Relaxed structures from a DFT study of a free-standing 1.86 nm thick (100) film of NiAl (Pm-3m); 13 atomic layers, both faces Al-terminated

They can include metastable forms, forms that only their symmetry keeps from distorting, and reference structures, such as a clean host or a free molecule. Many lattices were held, and may come from another functional.

A film (7 Al and 6 Ni atoms), relaxed in PBEsol:
13
Lattice="2.8616 0 0 0 2.8616 0 0 0 32.2" pbc="T T F"
Al 1.431 1.431 7.558
Ni 0 0 8.893
Al 1.431 1.431 10.379
Ni 0 0 11.819
Al 1.431 1.431 13.24
Ni 0 0 14.663
Al 1.431 1.431 16.1
Ni 0 0 17.537
Al 1.431 1.431 18.96
Ni 0 0 20.381
Al 1.431 1.431 21.821
Ni 0 0 23.307
Al 1.431 1.431 24.642

A film (7 Al and 6 Ni atoms), relaxed in r2SCAN:
13
Lattice="2.8616 0 0 0 2.8616 0 0 0 32.2" pbc="T T F"
Al 1.431 1.431 7.559
Ni 0 0 8.882
Al 1.431 1.431 10.375
Ni 0 0 11.817
Al 1.431 1.431 13.242
Ni 0 0 14.666
Al 1.431 1.431 16.1
Ni 0 0 17.534
Al 1.431 1.431 18.958
Ni 0 0 20.383
Al 1.431 1.431 21.825
Ni 0 0 23.318
Al 1.431 1.431 24.641
